Relaxed structures from a DFT study of the B20 CoSi(001) / 7 atomic planes of Ti-terminated rock-salt TiN(111) / B20 CoSi(001) junction

They can include metastable forms and reference structures, such as a clean host or a free molecule. Learned potentials proposed many of the starting structures, and made any amorphous part.

The stack (Co99N36Si99Ti48), relaxed in r2SCAN under constraints:
282
Lattice="6.1268 0 0 -3.0634 15.5127 0 0 0 44" pbc="T T F"
Co 4.593 0.258 6.5
Co 1.529 3.361 6.5
Co 4.593 6.463 6.5
Co 1.529 9.566 6.5
Co -1.534 12.669 6.5
Si 3.638 2.454 6.55
Si 0.574 5.556 6.55
Si 3.638 8.659 6.55
Si 0.574 11.761 6.55
Si -2.489 14.864 6.55
Co 2.17 0.901 7.418
Si -0.002 1.873 7.373
Co 5.233 4.003 7.418
Si 3.061 4.975 7.373
Co 2.17 7.106 7.418
Si -0.002 8.078 7.373
Co -0.894 10.209 7.418
Si 3.061 11.18 7.373
Co 2.17 13.311 7.418
Si -0.002 14.283 7.373
Co 3.066 3.1 8.7
Co 0.002 6.203 8.7
Co 3.066 9.305 8.7
Co 0.002 12.408 8.7
Co -3.061 15.511 8.7
Si 4.021 0.905 8.75
Si 0.958 4.007 8.75
Si 4.021 7.11 8.75
Si 0.958 10.213 8.75
Si -2.106 13.315 8.75
Si 1.534 1.486 9.572
Co 5.489 2.458 9.617
Si 4.597 4.589 9.572
Co 2.425 5.56 9.617
Si 1.534 7.691 9.572
Co -0.638 8.663 9.617
Si -1.53 10.794 9.572
Co 2.425 11.765 9.617
Si 1.534 13.896 9.572
Co -0.638 14.868 9.617
Co 4.588 0.273 10.916
Co 1.526 3.351 10.922
Co 4.586 6.443 10.91
Si 3.635 8.639 10.935
Co 1.525 9.562 10.887
Si 0.57 11.781 10.933
Co -1.533 12.686 10.895
Si 3.635 2.46 10.989
Si 0.572 5.529 10.971
Si -2.488 14.893 10.97
Si 3.072 11.187 11.735
Si -0.001 1.884 11.804
Si 3.061 4.958 11.798
Co 2.173 7.083 11.797
Si -0.008 8.051 11.754
Co -0.891 10.21 11.776
Co 2.179 13.329 11.798
Si -0.004 14.314 11.775
Co 2.163 0.923 11.864
Co 5.246 3.99 11.851
Co 3.083 9.311 13.039
Co 0.007 0.056 13.132
Co 3.053 3.141 13.149
Co -0.018 6.178 13.107
Si 0.958 10.228 13.078
Co 0.007 12.441 13.07
Si 3.995 0.949 13.236
Si 4.008 7.078 13.189
Si -2.114 13.348 13.173
Si 0.934 3.969 13.329
Si 1.509 7.673 13.891
Co -0.668 8.665 13.943
Si -1.518 10.831 13.896
Co 2.449 11.764 13.932
Si 1.558 13.919 13.935
Si 4.612 4.57 14.034
Co -0.663 14.862 13.997
Si 1.498 1.499 14.132
Co 5.468 2.469 14.076
Co 2.397 5.562 14.057
Co 1.569 9.534 15.13
Co 4.632 0.194 15.306
Si 0.646 11.764 15.321
Co -1.525 12.674 15.337
Co 4.623 6.384 15.423
Si 3.671 8.626 15.476
Co 1.652 3.298 15.553
Si -2.497 15.011 15.648
Si 3.983 2.469 15.771
Si 0.538 5.363 15.792
Si -0.006 8.15 16.038
Co -0.789 10.249 16.012
Si 3.099 10.961 16.007
Si 0.065 14.149 16.046
Si 3.045 5.008 16.131
Co 2.07 7.147 16.082
Co 2.208 13.203 16.117
Co 2.363 0.787 16.17
Ti 0.15 1.701 17.832
Ti 1.617 9.455 17.893
Ti 4.74 4.308 17.966
Ti 0.088 12.15 17.956
Ti 1.645 14.675 18.041
Ti 3.151 1.739 18.1
Ti 1.636 4.298 18.072
Ti 0.121 6.828 18.1
Ti 3.216 6.862 18.067
Ti -1.432 9.467 18.083
Ti 3.177 12.126 18.146
Ti -1.439 14.666 18.091
N 4.716 0.899 19.144
N 0.106 3.413 19.134
N 1.625 11.222 19.104
N 1.62 0.882 19.211
N 3.19 3.47 19.181
N 1.683 6.013 19.207
N 4.713 5.99 19.193
N 0.127 8.615 19.18
N 3.144 8.613 19.152
N -1.417 11.207 19.172
N 0.116 13.827 19.218
N 3.156 13.841 19.225
Ti 1.651 7.776 20.339
Ti 0.126 10.364 20.309
Ti 0.099 0.044 20.391
Ti 3.17 0.021 20.401
Ti 1.625 2.598 20.39
Ti 4.732 2.6 20.358
Ti 0.102 5.171 20.399
Ti 3.204 5.156 20.411
Ti -1.417 7.746 20.374
Ti 3.155 10.335 20.356
Ti -1.404 12.955 20.393
Ti 1.626 12.959 20.361
N 0.108 1.746 21.641
N 3.177 1.745 21.642
N 1.65 4.31 21.641
N 4.717 4.31 21.642
N 0.116 6.889 21.612
N 3.181 6.893 21.611
N -1.419 9.486 21.567
N 1.638 9.489 21.568
N 0.109 12.08 21.585
N 3.169 12.088 21.592
N -1.424 14.683 21.637
N 1.635 14.68 21.628
Ti 0.093 8.621 22.818
Ti 3.192 8.632 22.816
Ti -1.424 11.193 22.81
Ti 1.636 11.23 22.784
Ti 1.627 0.856 22.908
Ti 4.709 0.894 22.899
Ti 0.119 3.444 22.887
Ti 3.178 3.469 22.886
Ti 1.646 6.034 22.874
Ti 4.728 6.047 22.879
Ti 0.106 13.815 22.856
Ti 3.18 13.807 22.864
N 1.619 7.8 24.003
N 3.17 10.335 23.966
N 0.077 10.361 23.967
N -1.412 12.931 24.044
N 1.655 12.917 24.018
N 1.633 2.618 24.099
N 4.728 2.606 24.122
N 0.117 5.218 24.101
N 3.172 5.207 24.1
N -1.367 7.799 24.062
N -2.952 15.505 24.103
N 0.083 15.505 24.063
Ti 3.201 7.01 25.053
Ti 1.619 9.534 25.069
Ti 3.193 11.996 25.074
Ti 3.162 1.75 25.167
Ti 4.731 4.364 25.216
Ti -1.465 9.535 25.2
Ti 0.125 12.041 25.152
Ti 1.62 14.613 25.165
Ti 0.117 1.754 25.292
Ti 1.637 4.361 25.291
Ti 0.127 7.007 25.286
Ti -1.446 14.595 25.366
Co -1.07 11.985 27.142
Co 2.137 2.653 27.246
Co -0.955 5.748 27.207
Co 2.199 8.659 27.159
Si 0.078 9.678 27.177
Si 3.029 13.123 27.238
Si 3.038 0.447 27.291
Si 0.013 3.557 27.254
Co 2.182 15.229 27.307
Si 2.978 6.504 27.367
Si 0.558 13.525 27.619
Si 3.622 10.349 27.722
Co 1.488 11.367 27.842
Si 3.679 4.133 27.923
Si 0.679 1.095 27.985
Si 0.611 7.201 28.005
Co -1.557 8.198 28.018
Co 4.578 2.042 28.086
Co 1.472 5.053 28.177
Co -1.541 14.461 28.172
Co 0.641 9.11 29.323
Si -0.336 11.314 29.306
Co 3.645 12.182 29.304
Si 2.74 1.984 29.438
Co 0.616 2.886 29.424
Co 3.7 5.972 29.42
Si 2.762 8.191 29.417
Co 0.633 15.273 29.394
Si -0.349 5.075 29.454
Si 2.722 14.388 29.455
Si 2.144 10.71 30.138
Si 5.217 1.383 30.223
Si -0.898 7.615 30.206
Co -1.777 9.75 30.234
Si -0.888 13.785 30.228
Co 1.281 0.432 30.32
Co 4.332 3.523 30.306
Si 2.162 4.488 30.27
Co 1.275 6.643 30.294
Co 1.268 12.816 30.274
Co 2.157 8.852 31.544
Co -0.905 11.923 31.54
Si 3.118 0.422 31.625
Co 2.161 2.619 31.594
Si 0.049 3.535 31.636
Co -0.902 5.74 31.588
Si 3.116 6.65 31.627
Si 0.05 9.751 31.589
Si 3.113 12.823 31.598
Co 2.157 15.029 31.584
Si 0.626 1.001 32.448
Si 3.693 4.109 32.447
Si 0.629 7.226 32.434
Si 3.692 10.323 32.407
Si 0.627 13.406 32.429
Co 4.584 1.975 32.485
Co 1.522 5.091 32.488
Co -1.541 8.2 32.472
Co 1.517 11.283 32.47
Co -1.547 14.374 32.476
Si 2.729 1.977 33.817
Co 0.621 2.884 33.767
Si -0.335 5.08 33.817
Co 3.684 5.987 33.767
Si 2.729 8.182 33.817
Co 0.621 9.089 33.767
Si -0.335 11.285 33.817
Co 3.684 12.192 33.767
Si 2.729 14.387 33.817
Co 0.621 15.294 33.767
Si 5.216 1.396 34.639
Si 2.152 4.498 34.639
Si -0.911 7.601 34.639
Si 2.152 10.704 34.639
Si -0.911 13.806 34.639
Co 1.261 0.424 34.684
Co 4.324 3.527 34.684
Co 1.261 6.629 34.684
Co -1.802 9.732 34.684
Co 1.261 12.834 34.684
Si 3.112 0.428 36.017
Co 2.157 2.624 35.967
Si 0.049 3.531 36.017
Co -0.907 5.726 35.967
Si 3.112 6.633 36.017
Co 2.157 8.829 35.967
Si 0.049 9.736 36.017
Co -0.907 11.931 35.967
Si 3.112 12.838 36.017
Co 2.157 15.034 35.967
Si 0.625 1.01 36.839
Si 3.688 4.112 36.839
Si 0.625 7.215 36.839
Si 3.688 10.317 36.839
Si 0.625 13.42 36.839
Co 4.58 1.981 36.884
Co 1.516 5.084 36.884
Co -1.547 8.186 36.884
Co 1.516 11.289 36.884
Co -1.547 14.391 36.884

The stack (Co100N36Si100Ti48, net moment 0.4 μB), relaxed in r2SCAN under constraints:
284
Lattice="6.1268 0 0 -3.0634 15.5127 0 0 0 44" pbc="T T F"
Co 4.593 0.258 6.5
Co 1.529 3.361 6.5
Co 4.593 6.463 6.5
Co 1.529 9.566 6.5
Co -1.534 12.669 6.5
Si 3.638 2.454 6.55
Si 0.574 5.556 6.55
Si 3.638 8.659 6.55
Si 0.574 11.761 6.55
Si -2.489 14.864 6.55
Co 2.17 0.901 7.418
Si -0.002 1.873 7.373
Co 5.233 4.003 7.418
Si 3.061 4.975 7.373
Co 2.17 7.106 7.418
Si -0.002 8.078 7.373
Co -0.894 10.209 7.418
Si 3.061 11.18 7.373
Co 2.17 13.311 7.418
Si -0.002 14.283 7.373
Co 3.066 3.1 8.7
Co 0.002 6.203 8.7
Co 3.066 9.305 8.7
Co 0.002 12.408 8.7
Co -3.061 15.511 8.7
Si 4.021 0.905 8.75
Si 0.958 4.007 8.75
Si 4.021 7.11 8.75
Si 0.958 10.213 8.75
Si -2.106 13.315 8.75
Si 1.534 1.486 9.572
Co 5.489 2.458 9.617
Si 4.597 4.589 9.572
Co 2.425 5.56 9.617
Si 1.534 7.691 9.572
Co -0.638 8.663 9.617
Si -1.53 10.794 9.572
Co 2.425 11.765 9.617
Si 1.534 13.896 9.572
Co -0.638 14.868 9.617
Co 4.575 0.229 10.92
Co 1.532 3.356 10.9
Si 0.574 5.555 10.949
Co 4.593 6.468 10.9
Co 1.535 9.58 10.919
Co -1.534 12.659 10.926
Si 3.636 2.441 10.952
Si 3.641 8.677 10.973
Si 0.578 11.766 10.996
Si -2.49 14.83 10.964
Co 2.171 0.874 11.825
Si 0.002 1.861 11.752
Co 5.237 3.992 11.803
Si 3.064 4.978 11.762
Co 2.176 7.11 11.816
Si 0.007 8.088 11.767
Si 3.069 11.194 11.815
Si -0.015 14.257 11.818
Co -0.891 10.215 11.854
Co 2.184 13.3 11.874
Co 0.011 0.012 13.079
Co 3.068 3.124 13.089
Co 0.027 6.218 13.072
Si 4.019 7.107 13.136
Co 3.08 9.352 13.145
Si 4.008 0.892 13.151
Si 0.954 4.017 13.154
Si 0.956 10.237 13.225
Co -0.006 12.413 13.172
Si -2.11 13.301 13.296
Si 4.617 4.58 13.935
Si 1.531 1.5 13.962
Co 5.498 2.446 13.964
Co 2.41 5.55 14.01
Si 1.555 7.695 13.967
Co -0.625 8.643 13.974
Si 1.526 13.866 14.035
Si -1.483 10.81 14.074
Co 2.426 11.752 14.141
Co -0.691 14.889 14.099
Co 4.665 0.245 15.229
Co 4.604 6.389 15.225
Co 1.57 3.38 15.291
Si 3.714 2.51 15.385
Si 3.683 8.617 15.399
Co 1.585 9.538 15.366
Si 0.622 5.518 15.529
Co -1.481 12.648 15.56
Si 0.61 11.707 15.734
Si -2.438 14.866 15.862
Si -0.02 7.851 16.019
Co 2.246 1.064 16.14
Si -0.001 1.783 16.088
Co 5.284 3.976 16.14
Si 3.145 4.909 16.158
Co 2.189 7.058 16.172
Co -0.792 9.991 16.225
Si 3.195 11.034 16.246
Si 0.046 14.478 16.237
Co 2.096 13.289 16.281
Ti 4.857 0.322 18.065
Ti 3.345 3.019 18.069
Ti 4.866 5.611 18.088
Ti 3.361 8.283 18.111
Ti 0.288 2.991 18.229
Ti 1.824 5.637 18.223
Ti 1.809 0.343 18.285
Ti 0.325 8.28 18.347
Ti -1.277 10.824 18.327
Ti 1.759 10.823 18.272
Ti 3.371 13.327 18.288
Ti 0.297 13.288 18.353
N 0.261 1.246 19.336
N 3.357 1.252 19.305
N 1.842 3.866 19.271
N 4.87 3.874 19.282
N 0.266 6.489 19.296
N 3.354 6.496 19.291
N -1.265 9.084 19.4
N 1.871 9.08 19.36
N -1.242 14.174 19.445
N 1.828 14.195 19.409
N 0.267 11.619 19.469
N 3.312 11.646 19.468
Ti 4.867 2.117 20.468
Ti 1.822 2.157 20.514
Ti 0.277 4.741 20.486
Ti 3.36 4.709 20.475
Ti -1.244 7.312 20.513
Ti 1.837 7.336 20.529
Ti 0.294 9.908 20.623
Ti 3.326 9.895 20.591
Ti 1.812 12.47 20.633
Ti -2.793 15.076 20.598
Ti 0.289 15.061 20.601
Ti -1.254 12.494 20.672
N 0.287 2.996 21.732
N 3.351 2.998 21.727
N 1.816 5.59 21.725
N 4.882 5.593 21.722
N 1.811 0.417 21.814
N 4.881 0.426 21.799
N 0.282 8.174 21.806
N 3.349 8.18 21.79
N -1.252 10.758 21.877
N 1.814 10.762 21.874
N 0.28 13.354 21.882
N 3.343 13.355 21.876
Ti 4.888 3.853 22.925
Ti 0.294 1.28 23.022
Ti 3.341 1.286 23.013
Ti 1.814 3.891 22.977
Ti 3.334 6.441 22.972
Ti 0.31 6.458 23.004
Ti -1.251 9.039 23.075
Ti 1.796 9.022 23.076
Ti 0.271 11.639 23.129
Ti 3.348 11.608 23.115
Ti -1.232 14.237 23.134
Ti 1.808 14.199 23.1
N 0.317 4.714 24.131
N 3.354 4.742 24.128
N 1.803 2.16 24.207
N 4.871 2.178 24.176
N -1.226 7.27 24.186
N 1.768 7.271 24.239
N 0.277 9.856 24.307
N 3.353 9.865 24.301
N -1.24 12.469 24.32
N 1.793 12.482 24.338
N -2.758 15.109 24.265
N 0.28 15.107 24.302
Ti 3.33 3.081 25.238
Ti 4.904 5.534 25.24
Ti 3.319 8.057 25.248
Ti 4.889 0.495 25.346
Ti 0.268 3.048 25.326
Ti 1.866 5.539 25.378
Ti 1.797 10.707 25.417
Ti 3.353 13.346 25.378
Ti 0.273 8.064 25.476
Ti -1.246 10.714 25.507
Ti 0.278 13.337 25.501
Ti 1.837 0.516 25.551
Co 1.503 3.085 27.32
Si 0.332 5.395 27.349
Si 3.535 1.958 27.408
Co 4.355 6.432 27.35
Co 1.384 9.331 27.407
Si 0.413 11.525 27.454
Co -1.705 12.439 27.465
Si -2.595 14.633 27.498
Co 1.323 15.358 27.498
Si 3.585 8.591 27.555
Si -0.124 1.551 27.781
Si 2.94 4.725 27.877
Co 5.071 3.702 28.036
Si 2.876 10.949 28.111
Co 1.981 6.876 28.206
Si -0.189 7.89 28.196
Si -0.24 13.994 28.193
Co 1.981 13.036 28.304
Co 1.978 0.633 28.37
Co -1.043 10.037 28.38
Co 2.917 2.91 29.49
Si 0.773 3.774 29.487
Co -0.189 5.985 29.51
Si 3.85 0.703 29.643
Si 3.807 6.904 29.604
Co 2.863 9.118 29.62
Si 0.785 10.005 29.648
Co -0.168 12.203 29.627
Si -2.3 13.105 29.643
Co 2.875 15.331 29.596
Si 4.424 4.381 30.321
Si 1.325 1.306 30.428
Co 2.209 5.34 30.421
Si 1.338 7.478 30.409
Si 1.35 13.711 30.431
Co 5.295 2.278 30.477
Co -0.838 8.446 30.497
Si -1.722 10.596 30.475
Co 2.223 11.564 30.507
Co -0.845 14.662 30.518
Co 1.342 3.167 31.732
Co 4.407 6.229 31.734
Co 4.405 0.062 31.782
Si 3.45 2.267 31.796
Si 0.388 5.34 31.784
Si 3.449 8.438 31.831
Co 1.343 9.352 31.787
Si 0.388 11.553 31.844
Co -1.724 12.466 31.791
Si -2.682 14.667 31.827
Si -0.189 1.68 32.627
Si 2.874 4.765 32.603
Si -0.19 7.861 32.63
Si -0.186 14.086 32.647
Co 1.985 0.715 32.683
Co 5.052 3.803 32.674
Co 1.978 6.884 32.676
Co -1.083 9.996 32.696
Si 2.873 10.979 32.654
Co 1.982 13.116 32.692
Si 3.832 0.704 34.028
Co 2.877 2.899 33.978
Si 0.769 3.806 34.028
Co -0.187 6.002 33.978
Si 3.832 6.909 34.028
Co 2.877 9.104 33.978
Si 0.769 10.011 34.028
Co -0.187 12.207 33.978
Si -2.295 13.114 34.028
Co 2.877 15.309 33.978
Si 1.345 1.285 34.85
Co 5.3 2.256 34.895
Si 4.408 4.387 34.85
Co 2.236 5.359 34.895
Si 1.345 7.49 34.85
Co -0.827 8.462 34.895
Si -1.718 10.592 34.85
Co 2.236 11.564 34.895
Si 1.345 13.695 34.85
Co -0.827 14.667 34.895
Co 4.404 0.057 36.177
Si 3.449 2.252 36.228
Co 1.341 3.16 36.177
Si 0.385 5.355 36.228
Co 4.404 6.262 36.177
Si 3.449 8.458 36.228
Co 1.341 9.365 36.177
Si 0.385 11.56 36.228
Co -1.723 12.467 36.177
Si -2.678 14.663 36.228
Co 1.981 0.7 37.095
Si -0.191 1.671 37.05
Co 5.044 3.802 37.095
Si 2.872 4.774 37.05
Co 1.981 6.905 37.095
Si -0.191 7.876 37.05
Co -1.083 10.007 37.095
Si 2.872 10.979 37.05
Co 1.981 13.11 37.095
Si -0.191 14.081 37.05

The stack (Co100N36Si100Ti48, net moment 6.3 μB), relaxed in r2SCAN under constraints:
284
Lattice="6.1268 0 0 -3.0634 15.5127 0 0 0 44" pbc="T T F"
Co 4.593 0.258 6.5
Co 1.529 3.361 6.5
Co 4.593 6.463 6.5
Co 1.529 9.566 6.5
Co -1.534 12.669 6.5
Si 3.638 2.454 6.55
Si 0.574 5.556 6.55
Si 3.638 8.659 6.55
Si 0.574 11.761 6.55
Si -2.489 14.864 6.55
Co 2.17 0.901 7.418
Si -0.002 1.873 7.373
Co 5.233 4.003 7.418
Si 3.061 4.975 7.373
Co 2.17 7.106 7.418
Si -0.002 8.078 7.373
Co -0.894 10.209 7.418
Si 3.061 11.18 7.373
Co 2.17 13.311 7.418
Si -0.002 14.283 7.373
Co 3.066 3.1 8.7
Co 0.002 6.203 8.7
Co 3.066 9.305 8.7
Co 0.002 12.408 8.7
Co -3.061 15.511 8.7
Si 4.021 0.905 8.75
Si 0.958 4.007 8.75
Si 4.021 7.11 8.75
Si 0.958 10.213 8.75
Si -2.106 13.315 8.75
Si 1.534 1.486 9.572
Co 5.489 2.458 9.617
Si 4.597 4.589 9.572
Co 2.425 5.56 9.617
Si 1.534 7.691 9.572
Co -0.638 8.663 9.617
Si -1.53 10.794 9.572
Co 2.425 11.765 9.617
Si 1.534 13.896 9.572
Co -0.638 14.868 9.617
Co 4.588 0.264 10.905
Co 1.533 3.37 10.921
Co 4.591 6.451 10.921
Co 1.524 9.554 10.908
Co -1.529 12.666 10.901
Si 3.64 2.47 10.975
Si 0.576 5.552 10.988
Si 3.638 8.635 10.965
Si 0.575 11.756 10.954
Si -2.488 14.861 10.952
Co 2.17 0.908 11.821
Si 0.002 1.882 11.77
Si 3.063 4.982 11.815
Co 2.182 7.088 11.849
Si -0.004 8.058 11.794
Co -0.893 10.19 11.815
Si 3.071 11.174 11.761
Co 2.184 13.303 11.805
Si 0.001 14.282 11.766
Co 5.232 4.008 11.858
Co 0.023 0.016 13.079
Si 4.013 0.908 13.135
Co -0.004 6.205 13.147
Co 3.091 9.324 13.091
Si 0.959 10.224 13.135
Co 0.01 12.419 13.087
Co 3.067 3.145 13.155
Si 0.948 4.028 13.239
Si -2.101 13.313 13.172
Si 4.013 7.086 13.256
Si 1.543 13.878 13.933
Si 1.55 1.499 13.981
Co 5.493 2.441 13.987
Si 1.533 7.674 13.984
Co -0.663 8.676 14.022
Si -1.507 10.821 13.959
Co 2.449 11.754 13.999
Co -0.661 14.867 14.002
Si 4.627 4.598 14.072
Co 2.404 5.557 14.139
Co 4.594 0.184 15.209
Co 1.612 9.559 15.205
Si 3.665 2.428 15.422
Co 1.549 3.348 15.422
Si 0.663 11.795 15.424
Co -1.51 12.662 15.352
Co 4.613 6.434 15.494
Si -2.465 14.817 15.502
Si 3.702 8.653 15.666
Si 0.578 5.522 15.78
Si -0.023 1.637 16.029
Si 0.03 8.196 16.138
Co -0.748 10.277 16.083
Si 3.138 11.032 16.139
Si 0.032 14.229 16.127
Co 2.204 0.85 16.177
Co 5.275 3.801 16.246
Co 2.087 7.141 16.228
Co 2.185 13.279 16.172
Si 3.133 4.908 16.264
Ti 1.608 9.75 18.021
Ti 0.099 12.429 18.073
Ti 1.643 15.014 18.106
Ti 3.192 2.131 18.158
Ti -1.443 9.766 18.211
Ti 3.157 12.429 18.225
Ti -1.41 15.009 18.212
Ti 1.623 4.67 18.268
Ti 4.726 4.66 18.329
Ti 0.131 7.133 18.33
Ti 3.222 7.178 18.26
Ti 0.203 2.13 18.366
N 1.633 11.528 19.234
N 4.723 1.249 19.306
N 0.121 8.919 19.342
N 3.139 8.929 19.318
N -1.419 11.523 19.279
N 0.133 14.16 19.312
N 3.168 14.164 19.314
N 1.693 1.212 19.386
N 3.186 3.798 19.425
N 1.696 6.357 19.428
N 4.716 6.36 19.445
N 0.116 3.816 19.462
Ti 0.111 0.34 20.547
Ti 3.207 0.38 20.519
Ti 0.123 10.685 20.453
Ti 3.161 10.665 20.488
Ti -1.4 13.286 20.488
Ti 1.637 13.287 20.463
Ti 1.669 2.938 20.623
Ti 4.721 2.938 20.619
Ti 0.132 5.514 20.642
Ti 3.198 5.518 20.635
Ti -1.415 8.088 20.582
Ti 1.663 8.108 20.552
N -1.411 9.829 21.748
N 1.648 9.827 21.743
N 0.111 12.411 21.703
N 3.181 12.418 21.708
N 0.127 2.073 21.838
N 3.19 2.068 21.832
N 0.127 7.244 21.841
N 3.189 7.243 21.836
N -1.413 15.005 21.762
N 1.647 14.999 21.755
N 1.664 4.659 21.882
N 4.722 4.653 21.879
Ti 1.64 11.561 22.939
Ti 4.726 1.219 23.048
Ti 0.108 8.961 23.03
Ti 3.192 8.985 23
Ti -1.419 11.553 22.951
Ti 0.108 14.129 22.967
Ti 3.181 14.138 22.965
Ti 1.633 1.181 23.075
Ti 0.134 3.782 23.131
Ti 3.176 3.784 23.105
Ti 1.652 6.39 23.129
Ti 4.743 6.401 23.103
N 3.194 10.715 24.13
N 1.649 13.241 24.116
N 3.152 0.342 24.214
N 1.655 8.159 24.241
N 0.078 10.719 24.157
N -1.409 13.264 24.15
N 0.12 0.305 24.29
N 1.641 2.909 24.284
N 4.734 2.906 24.287
N 3.193 5.558 24.31
N -1.36 8.148 24.269
N 0.135 5.546 24.356
Ti 1.645 9.952 25.23
Ti 3.177 12.411 25.236
Ti 1.589 14.916 25.218
Ti -1.435 9.91 25.339
Ti 3.178 2.048 25.402
Ti 4.737 4.64 25.378
Ti 3.222 7.319 25.368
Ti 0.154 12.405 25.363
Ti -1.406 14.915 25.424
Ti 0.129 2.036 25.491
Ti 1.671 4.65 25.479
Ti 0.184 7.324 25.576
Si -1.425 12.244 27.329
Co 2.589 13.351 27.328
Co 2.597 0.763 27.396
Co -0.428 3.847 27.43
Si 4.718 6.096 27.438
Co -0.33 9.954 27.353
Si 4.814 0.026 27.52
Si 1.7 2.928 27.47
Co 2.527 6.833 27.511
Si 1.716 8.93 27.452
Si 1.144 11.628 27.84
Si 4.142 8.507 27.954
Si 4.14 2.375 28.124
Si 0.99 5.42 28.133
Co 3.256 10.654 28.067
Co 0.183 13.793 28.152
Si -2.009 14.811 28.153
Co 3.233 4.471 28.27
Co 0.204 1.451 28.374
Co 0.153 7.554 28.375
Co 1.092 9.845 29.515
Si -1.036 10.704 29.499
Co -1.991 12.909 29.482
Co 4.104 0.524 29.596
Si 2.025 1.418 29.646
Co 1.078 3.637 29.614
Si 5.073 4.523 29.61
Co 4.116 6.736 29.588
Si 1.997 13.824 29.574
Si 2.013 7.632 29.662
Si 2.613 11.311 30.324
Si 2.598 5.125 30.418
Si -0.494 8.233 30.433
Co 0.397 12.272 30.416
Si -0.475 14.404 30.38
Si 5.646 2.007 30.458
Co 3.475 2.984 30.482
Co 0.389 6.065 30.511
Co 3.483 9.199 30.461
Co -2.655 15.365 30.476
Co -0.463 10.105 31.726
Co 2.593 13.159 31.718
Co 2.59 0.767 31.774
Si 1.64 2.969 31.827
Co -0.469 3.883 31.766
Si 4.69 6.082 31.823
Co 2.59 6.985 31.776
Si 1.641 9.2 31.797
Si -1.426 12.276 31.772
Si 1.633 15.363 31.808
Si 4.121 2.393 32.63
Si 1.063 5.502 32.638
Si 4.124 8.613 32.616
Si 1.063 11.699 32.605
Si -2.004 14.79 32.613
Co 0.162 1.414 32.681
Co 3.231 4.524 32.681
Co 0.167 7.644 32.67
Co 3.241 10.74 32.662
Co 0.165 13.82 32.663
Co 4.126 0.522 33.965
Si 2.017 1.429 34.015
Co 1.062 3.624 33.965
Si 5.081 4.531 34.015
Co 4.126 6.727 33.965
Si 2.017 7.634 34.015
Co 1.062 9.829 33.965
Si -1.046 10.736 34.015
Co -2.001 12.932 33.965
Si 2.017 13.839 34.015
Si 5.657 2.01 34.837
Si 2.594 5.113 34.837
Si -0.47 8.215 34.837
Si 2.594 11.318 34.837
Si -0.47 14.42 34.837
Co 3.485 2.982 34.882
Co 0.422 6.084 34.882
Co 3.485 9.187 34.882
Co 0.422 12.289 34.882
Co -2.642 15.392 34.882
Co 2.589 0.782 36.165
Si 1.634 2.978 36.215
Co -0.474 3.885 36.165
Si 4.698 6.08 36.215
Co 2.589 6.987 36.165
Si 1.634 9.183 36.215
Co -0.474 10.09 36.165
Si -1.429 12.285 36.215
Co 2.589 13.192 36.165
Si 1.634 15.388 36.215
Si 4.121 2.396 37.037
Si 1.058 5.499 37.037
Si 4.121 8.602 37.037
Si 1.058 11.704 37.037
Si -2.006 14.807 37.037
Co 0.166 1.425 37.082
Co 3.23 4.527 37.082
Co 0.166 7.63 37.082
Co 3.23 10.732 37.082
Co 0.166 13.835 37.082
